Relaxed structures from a DFT study of the hcp Ru(0001) / one sheet of graphene / CsCl-type NiAl(110) junction

They can include metastable forms and reference structures, such as a clean host or a free molecule. Learned potentials proposed many of the starting structures, and made any amorphous part.

The stack (40 Al, 36 C, 40 Ni and 73 Ru atoms), relaxed in r2SCAN+rVV10 under constraints:
189
Lattice="7.1821 0 0 2.394 12.9773 0 0 0 38" pbc="T T F"
Ru 4.09 0.577 6.5
Ru 6.644 1.443 6.5
Ru 2.016 2.308 6.5
Ru 4.569 3.173 6.5
Ru 7.123 4.038 6.5
Ru 2.494 4.903 6.5
Ru 5.048 5.768 6.5
Ru 7.602 6.633 6.5
Ru 2.973 7.499 6.5
Ru 5.527 8.364 6.5
Ru 8.081 9.229 6.5
Ru 3.452 10.094 6.5
Ru 6.006 10.959 6.5
Ru 8.559 11.824 6.5
Ru 3.931 12.69 6.5
Ru 0.006 -0.001 8.634
Ru 2.56 0.865 8.634
Ru 5.113 1.73 8.634
Ru 0.485 2.595 8.634
Ru 3.038 3.46 8.634
Ru 5.592 4.325 8.634
Ru 0.964 5.19 8.634
Ru 3.517 6.055 8.634
Ru 6.071 6.921 8.634
Ru 1.442 7.786 8.634
Ru 3.996 8.651 8.634
Ru 6.55 9.516 8.634
Ru 1.921 10.381 8.634
Ru 4.475 11.246 8.634
Ru 7.029 12.111 8.634
Ru 4.081 0.577 10.754
Ru 6.641 1.445 10.759
Ru 2.012 2.309 10.763
Ru 4.573 3.177 10.762
Ru 7.117 4.044 10.758
Ru 2.493 4.907 10.756
Ru 5.047 5.774 10.761
Ru 7.601 6.636 10.768
Ru 2.965 7.502 10.759
Ru 5.526 8.363 10.756
Ru 8.08 9.227 10.76
Ru 3.451 10.096 10.764
Ru 6.001 10.958 10.771
Ru 8.553 11.82 10.774
Ru 3.92 12.687 10.769
Ru 7.162 0.011 12.924
Ru 2.541 0.861 12.917
Ru 5.105 1.736 12.915
Ru 7.656 2.606 12.895
Ru 3.037 3.458 12.889
Ru 5.598 4.342 12.907
Ru 0.979 5.241 12.895
Ru 3.486 6.104 12.879
Ru 6.101 6.917 12.897
Ru 1.44 7.753 12.892
Ru 3.955 8.617 12.881
Ru 6.534 9.509 12.913
Ru 9.093 10.367 12.918
Ru 4.484 11.239 12.927
Ru 7.017 12.113 12.921
Ru 4.068 0.583 14.938
Ru 2.004 2.331 14.939
Ru 4.527 3.216 14.941
Ru 6.621 1.527 14.98
Ru 7.122 4.093 14.975
Ru 2.566 4.96 14.95
Ru 5.093 5.836 14.962
Ru 5.447 8.341 14.963
Ru 8.04 9.151 14.96
Ru 3.395 10.049 14.964
Ru 6.034 10.931 15.007
Ru 8.552 11.827 14.992
Ru 3.937 12.666 14.999
C 3 8.768 16.919
C 2.984 5.858 17.013
C 1.788 6.594 17.046
C 4.205 6.586 16.986
C 1.789 8.029 16.954
C 4.209 8.025 16.976
C 3.002 10.196 17.123
C 0.6 0.094 17.221
C 0.597 1.525 17.222
C 1.818 2.256 17.205
C 1.797 3.692 17.176
C 6.589 3.688 17.223
C 2.991 4.428 17.167
C 5.383 4.417 17.242
C 7.775 4.434 17.167
C 5.395 5.852 17.178
C 7.786 5.877 17.247
C 5.4 8.749 17.172
C 7.789 8.759 17.193
C 4.199 10.92 17.215
C 8.97 10.932 17.248
C 6.574 2.236 17.285
C 4.196 3.67 17.258
C 6.602 6.589 17.296
C 6.593 8.008 17.254
C 5.403 10.196 17.251
C 7.784 10.185 17.326
C 8.956 12.347 17.324
C 4.206 12.361 17.263
C 6.584 10.931 17.409
C 3.002 1.533 17.524
C 3 0.113 17.559
C 5.389 0.101 17.645
C 5.392 1.523 17.607
C 4.197 2.257 17.562
C 6.583 12.356 17.642
Al 3.078 4.43 20.636
Al 7.869 6.045 20.616
Al 5.472 7.67 20.638
Al 3.083 9.288 20.635
Al 0.693 1.179 20.655
Al 5.479 2.803 20.662
Al 7.877 10.897 20.661
Al 5.47 12.535 20.655
Ni 5.493 0.356 20.785
Ni 3.072 1.998 20.791
Ni 0.685 3.614 20.796
Ni 5.473 5.233 20.79
Ni 3.081 6.859 20.787
Ni 7.871 8.473 20.795
Ni 5.472 10.104 20.799
Ni 3.087 11.72 20.803
Ni 1.886 0.368 22.743
Al 4.281 1.178 22.689
Ni 6.676 1.989 22.74
Al 1.884 2.803 22.701
Ni 4.274 3.614 22.735
Al 6.671 4.424 22.699
Ni 1.882 5.236 22.731
Al 4.278 6.046 22.695
Ni 6.675 6.853 22.728
Al 1.886 7.665 22.696
Ni 4.277 8.478 22.738
Al 6.672 9.286 22.7
Ni 1.889 10.097 22.742
Al 4.279 10.91 22.706
Ni 6.673 11.721 22.734
Al 9.068 12.532 22.703
Ni 5.475 0.368 24.709
Al 0.688 1.179 24.726
Ni 3.083 1.989 24.709
Al 5.475 2.801 24.722
Ni 0.687 3.613 24.714
Al 3.08 4.423 24.723
Ni 5.474 5.234 24.711
Al 7.869 6.045 24.721
Ni 3.082 6.855 24.711
Al 5.478 7.665 24.721
Ni 7.871 8.478 24.711
Al 3.083 9.287 24.727
Ni 5.476 10.097 24.715
Al 7.869 10.911 24.724
Ni 3.082 11.721 24.716
Al 5.477 12.532 24.724
Ni 1.885 0.367 26.723
Al 4.279 1.178 26.723
Ni 6.673 1.989 26.723
Al 1.885 2.8 26.723
Ni 4.279 3.611 26.723
Al 6.673 4.422 26.723
Ni 1.885 5.233 26.723
Al 4.279 6.044 26.723
Ni 6.673 6.855 26.723
Al 1.885 7.666 26.723
Ni 4.279 8.477 26.723
Al 6.673 9.289 26.723
Ni 1.885 10.1 26.723
Al 4.279 10.911 26.723
Ni 6.673 11.722 26.723
Al 9.067 12.533 26.723
Ni 5.476 0.367 28.734
Al 0.688 1.178 28.734
Ni 3.082 1.989 28.734
Al 5.476 2.8 28.734
Ni 0.688 3.611 28.734
Al 3.082 4.422 28.734
Ni 5.476 5.233 28.734
Al 7.87 6.044 28.734
Ni 3.082 6.855 28.734
Al 5.476 7.666 28.734
Ni 7.87 8.477 28.734
Al 3.082 9.289 28.734
Ni 5.476 10.1 28.734
Al 7.87 10.911 28.734
Ni 3.082 11.722 28.734
Al 5.476 12.533 28.734

One of the parted halves (75 Ru atoms), relaxed in r2SCAN+rVV10 with the first 30 atoms held:
75
Lattice="7.1821 0 0 2.394 12.9773 0 0 0 38" pbc="T T F"
Ru 4.09 0.577 6.5
Ru 6.644 1.443 6.5
Ru 2.016 2.308 6.5
Ru 4.569 3.173 6.5
Ru 7.123 4.038 6.5
Ru 2.494 4.903 6.5
Ru 5.048 5.768 6.5
Ru 7.602 6.633 6.5
Ru 2.973 7.499 6.5
Ru 5.527 8.364 6.5
Ru 8.081 9.229 6.5
Ru 3.452 10.094 6.5
Ru 6.006 10.959 6.5
Ru 8.559 11.824 6.5
Ru 3.931 12.69 6.5
Ru 0.006 -0.001 8.634
Ru 2.56 0.865 8.634
Ru 5.113 1.73 8.634
Ru 0.485 2.595 8.634
Ru 3.038 3.46 8.634
Ru 5.592 4.325 8.634
Ru 0.964 5.19 8.634
Ru 3.517 6.055 8.634
Ru 6.071 6.921 8.634
Ru 1.442 7.786 8.634
Ru 3.996 8.651 8.634
Ru 6.55 9.516 8.634
Ru 1.921 10.381 8.634
Ru 4.475 11.246 8.634
Ru 7.029 12.111 8.634
Ru 4.085 0.578 10.769
Ru 6.639 1.443 10.769
Ru 2.01 2.308 10.769
Ru 4.564 3.173 10.769
Ru 7.118 4.038 10.769
Ru 2.489 4.904 10.769
Ru 5.043 5.769 10.769
Ru 7.596 6.634 10.769
Ru 2.968 7.499 10.769
Ru 5.522 8.364 10.769
Ru 8.075 9.229 10.769
Ru 3.447 10.095 10.769
Ru 6 10.96 10.769
Ru 8.554 11.825 10.769
Ru 3.925 12.69 10.769
Ru 0.004 0 12.919
Ru 2.557 0.865 12.919
Ru 5.111 1.73 12.919
Ru 0.482 2.595 12.919
Ru 3.036 3.46 12.919
Ru 5.59 4.326 12.919
Ru 0.961 5.191 12.919
Ru 3.515 6.056 12.919
Ru 6.069 6.921 12.919
Ru 1.44 7.786 12.919
Ru 3.994 8.651 12.919
Ru 6.547 9.516 12.919
Ru 1.919 10.382 12.919
Ru 4.472 11.247 12.919
Ru 7.026 12.112 12.919
Ru 4.079 0.579 14.979
Ru 6.632 1.445 14.979
Ru 2.004 2.309 14.979
Ru 4.558 3.174 14.979
Ru 7.111 4.04 14.979
Ru 2.482 4.905 14.979
Ru 5.036 5.77 14.979
Ru 7.589 6.635 14.979
Ru 2.962 7.5 14.979
Ru 5.515 8.366 14.979
Ru 8.069 9.231 14.979
Ru 3.44 10.096 14.979
Ru 5.993 10.961 14.979
Ru 8.548 11.826 14.979
Ru 3.919 12.691 14.979

One of the parted halves (40 Al, 36 C and 40 Ni atoms), relaxed in r2SCAN+rVV10 with the first 32 atoms held:
116
Lattice="7.1821 0 0 2.394 12.9773 0 0 0 38" pbc="T T F"
Al 1.585 0.154 26.763
Ni 3.979 0.965 26.763
Al 6.373 1.776 26.763
Ni 1.585 2.587 26.763
Al 3.979 3.398 26.763
Ni 6.373 4.209 26.763
Al 1.585 5.02 26.763
Ni 3.979 5.831 26.763
Al 6.373 6.642 26.763
Ni 1.585 7.453 26.763
Al 3.979 8.264 26.763
Ni 6.373 9.075 26.763
Al 8.767 9.887 26.763
Ni 3.979 10.698 26.763
Al 6.373 11.509 26.763
Ni 8.767 12.32 26.763
Al 5.176 0.154 28.774
Ni 0.388 0.965 28.774
Al 2.782 1.776 28.774
Ni 5.176 2.587 28.774
Al 7.57 3.398 28.774
Ni 2.782 4.209 28.774
Al 5.176 5.02 28.774
Ni 7.57 5.831 28.774
Al 2.782 6.642 28.774
Ni 5.176 7.453 28.774
Al 7.57 8.264 28.774
Ni 2.782 9.075 28.774
Al 5.176 9.887 28.774
Ni 7.57 10.698 28.774
Al 2.782 11.509 28.774
Ni 5.176 12.32 28.774
C 0.34 0.288 17.082
C 2.733 0.288 17.081
C 5.127 0.288 17.085
C 0.339 1.722 17.082
C 2.734 1.722 17.084
C 5.128 1.723 17.083
C 1.536 2.451 17.082
C 3.931 2.452 17.082
C 6.325 2.451 17.08
C 1.536 3.885 17.084
C 3.93 3.885 17.081
C 6.325 3.884 17.08
C 2.733 4.613 17.085
C 5.127 4.614 17.081
C 7.522 4.614 17.083
C 2.733 6.047 17.086
C 5.127 6.048 17.079
C 7.521 6.048 17.084
C 1.536 6.777 17.086
C 3.93 6.777 17.08
C 6.325 6.777 17.079
C 1.536 8.21 17.087
C 3.93 8.211 17.079
C 6.324 8.21 17.08
C 2.734 8.939 17.085
C 5.127 8.939 17.079
C 7.521 8.94 17.086
C 2.733 10.373 17.084
C 5.127 10.373 17.08
C 7.521 10.374 17.086
C 3.93 11.103 17.079
C 6.325 11.103 17.081
C 8.718 11.103 17.085
C 3.93 12.537 17.079
C 6.324 12.536 17.082
C 8.719 12.536 17.084
Al 5.177 0.153 20.667
Al 2.782 1.777 20.668
Al 7.571 3.4 20.674
Al 5.176 5.019 20.669
Al 2.782 6.641 20.669
Al 7.571 8.267 20.67
Al 5.176 9.888 20.669
Al 2.782 11.507 20.674
Ni 0.389 0.965 20.842
Ni 5.176 2.585 20.843
Ni 2.784 4.209 20.842
Ni 7.567 5.834 20.841
Ni 5.176 7.453 20.844
Ni 2.785 9.073 20.841
Ni 7.568 10.699 20.842
Ni 5.176 12.322 20.843
Al 1.585 0.154 22.741
Al 6.374 1.776 22.741
Al 3.979 3.398 22.74
Al 1.585 5.021 22.739
Al 6.373 6.643 22.741
Al 3.979 8.264 22.741
Al 8.768 9.886 22.739
Al 6.373 11.509 22.741
Ni 3.979 0.965 22.776
Ni 1.586 2.587 22.777
Ni 6.373 4.209 22.777
Ni 3.979 5.831 22.777
Ni 1.585 7.453 22.776
Ni 6.373 9.076 22.777
Ni 3.979 10.698 22.777
Ni 8.767 12.32 22.777
Al 5.176 0.154 24.764
Ni 0.388 0.965 24.752
Al 2.782 1.776 24.764
Ni 5.176 2.587 24.752
Al 7.57 3.398 24.763
Ni 2.782 4.209 24.752
Al 5.176 5.02 24.764
Ni 7.571 5.831 24.752
Al 2.782 6.642 24.763
Ni 5.176 7.454 24.753
Al 7.57 8.265 24.763
Ni 2.782 9.076 24.752
Al 5.176 9.887 24.764
Ni 7.571 10.698 24.752
Al 2.782 11.509 24.763
Ni 5.176 12.32 24.753

One of the parted halves (36 C and 74 Ru atoms), relaxed in r2SCAN+rVV10 with the first 30 atoms held:
110
Lattice="7.1821 0 0 2.394 12.9773 0 0 0 38" pbc="T T F"
Ru 4.09 0.577 6.5
Ru 6.644 1.443 6.5
Ru 2.016 2.308 6.5
Ru 4.569 3.173 6.5
Ru 7.123 4.038 6.5
Ru 2.494 4.903 6.5
Ru 5.048 5.768 6.5
Ru 7.602 6.633 6.5
Ru 2.973 7.499 6.5
Ru 5.527 8.364 6.5
Ru 8.081 9.229 6.5
Ru 3.452 10.094 6.5
Ru 6.006 10.959 6.5
Ru 8.559 11.824 6.5
Ru 3.931 12.69 6.5
Ru 0.006 -0.001 8.634
Ru 2.56 0.865 8.634
Ru 5.113 1.73 8.634
Ru 0.485 2.595 8.634
Ru 3.038 3.46 8.634
Ru 5.592 4.325 8.634
Ru 0.964 5.19 8.634
Ru 3.517 6.055 8.634
Ru 6.071 6.921 8.634
Ru 1.442 7.786 8.634
Ru 3.996 8.651 8.634
Ru 6.55 9.516 8.634
Ru 1.921 10.381 8.634
Ru 4.475 11.246 8.634
Ru 7.029 12.111 8.634
Ru 4.09 0.582 10.756
Ru 6.64 1.446 10.757
Ru 2.016 2.317 10.761
Ru 4.567 3.182 10.771
Ru 7.12 4.043 10.762
Ru 2.496 4.907 10.756
Ru 5.045 5.772 10.771
Ru 7.598 6.636 10.763
Ru 2.968 7.502 10.76
Ru 5.522 8.361 10.76
Ru 8.078 9.231 10.764
Ru 3.444 10.094 10.758
Ru 6 10.958 10.765
Ru 8.552 11.822 10.77
Ru 3.92 12.695 10.756
Ru 7.166 0.01 12.918
Ru 2.558 0.866 12.922
Ru 5.106 1.742 12.908
Ru 0.489 2.599 12.896
Ru 3.046 3.457 12.92
Ru 5.597 4.334 12.917
Ru 8.147 5.236 12.895
Ru 3.506 6.072 12.912
Ru 6.107 6.918 12.897
Ru 8.581 7.763 12.903
Ru 3.976 8.66 12.906
Ru 6.524 9.509 12.913
Ru 1.92 10.38 12.923
Ru 4.457 11.258 12.915
Ru 7.011 12.118 12.919
Ru 5.982 10.981 14.949
Ru 4.076 0.579 14.954
Ru 6.634 1.462 14.962
Ru 2.007 2.314 14.966
Ru 4.539 3.165 15.042
Ru 7.197 4.088 14.966
Ru 2.557 4.927 14.974
Ru 5.072 5.762 15.004
Ru 2.908 7.536 14.985
Ru 5.476 8.355 14.975
Ru 7.976 9.241 14.998
Ru 3.459 10.095 14.983
Ru 8.553 11.815 14.976
Ru 3.909 12.696 14.951
C 7.645 5.186 16.914
C 1.68 5.93 16.945
C 6.443 5.943 16.937
C 7.66 8.134 16.943
C 1.687 7.378 16.956
C 6.447 7.4 16.964
C 7.646 3.754 17.136
C 6.449 3.017 17.178
C 5.241 3.748 17.186
C 2.859 5.187 17.184
C 5.255 5.209 17.161
C 4.07 5.943 17.246
C 2.877 8.107 17.182
C 5.269 8.134 17.235
C 2.898 9.565 17.246
C 7.654 9.563 17.198
C 8.863 10.289 17.22
C 6.46 1.577 17.253
C 1.67 3.011 17.338
C 2.853 3.76 17.336
C 4.067 7.373 17.268
C 8.856 11.718 17.322
C 4.058 3.016 17.376
C 0.49 0.87 17.511
C 5.249 0.864 17.517
C 5.275 9.549 17.53
C 6.46 10.284 17.518
C 2.889 12.433 17.546
C 1.676 1.601 17.625
C 4.062 1.588 17.63
C 4.072 10.278 17.574
C 7.646 12.426 17.56
C 6.461 11.699 17.738
C 2.869 0.877 17.841
C 4.068 11.703 17.756
C 5.264 12.427 17.909

One of the parted halves (40 Al and 40 Ni atoms), relaxed in r2SCAN+rVV10 with the first 32 atoms held:
80
Lattice="7.1821 0 0 2.394 12.9773 0 0 0 38" pbc="T T F"
Al 1.585 0.154 26.763
Ni 3.979 0.965 26.763
Al 6.373 1.776 26.763
Ni 1.585 2.587 26.763
Al 3.979 3.398 26.763
Ni 6.373 4.209 26.763
Al 1.585 5.02 26.763
Ni 3.979 5.831 26.763
Al 6.373 6.642 26.763
Ni 1.585 7.453 26.763
Al 3.979 8.264 26.763
Ni 6.373 9.075 26.763
Al 8.767 9.887 26.763
Ni 3.979 10.698 26.763
Al 6.373 11.509 26.763
Ni 8.767 12.32 26.763
Al 5.176 0.154 28.774
Ni 0.388 0.965 28.774
Al 2.782 1.776 28.774
Ni 5.176 2.587 28.774
Al 7.57 3.398 28.774
Ni 2.782 4.209 28.774
Al 5.176 5.02 28.774
Ni 7.57 5.831 28.774
Al 2.782 6.642 28.774
Ni 5.176 7.453 28.774
Al 7.57 8.264 28.774
Ni 2.782 9.075 28.774
Al 5.176 9.887 28.774
Ni 7.57 10.698 28.774
Al 2.782 11.509 28.774
Ni 5.176 12.32 28.774
Al 5.175 0.153 20.66
Al 2.782 1.776 20.662
Al 7.571 3.398 20.66
Al 5.176 5.02 20.66
Al 2.782 6.643 20.658
Al 7.568 8.264 20.662
Al 5.173 9.886 20.658
Al 2.78 11.509 20.66
Ni 0.385 0.964 20.847
Ni 5.179 2.587 20.845
Ni 2.782 4.211 20.845
Ni 7.571 5.832 20.844
Ni 5.177 7.453 20.845
Ni 2.777 9.077 20.845
Ni 7.568 10.696 20.842
Ni 5.175 12.318 20.845
Al 1.584 0.155 22.74
Al 6.372 1.776 22.741
Al 3.978 3.397 22.739
Al 1.584 5.02 22.74
Al 6.372 6.643 22.74
Al 3.978 8.264 22.739
Al 8.766 9.886 22.74
Al 6.373 11.509 22.74
Ni 3.979 0.964 22.774
Ni 1.584 2.588 22.774
Ni 6.372 4.208 22.773
Ni 3.979 5.829 22.771
Ni 1.584 7.452 22.773
Ni 6.37 9.077 22.772
Ni 3.98 10.698 22.773
Ni 8.766 12.319 22.773
Al 5.175 0.153 24.762
Ni 0.387 0.964 24.753
Al 2.781 1.776 24.762
Ni 5.176 2.585 24.753
Al 7.57 3.399 24.762
Ni 2.783 4.209 24.752
Al 5.176 5.02 24.762
Ni 7.569 5.832 24.751
Al 2.781 6.642 24.761
Ni 5.174 7.455 24.752
Al 7.569 8.265 24.761
Ni 2.783 9.074 24.751
Al 5.176 9.887 24.762
Ni 7.571 10.697 24.751
Al 2.782 11.508 24.762
Ni 5.175 12.321 24.752
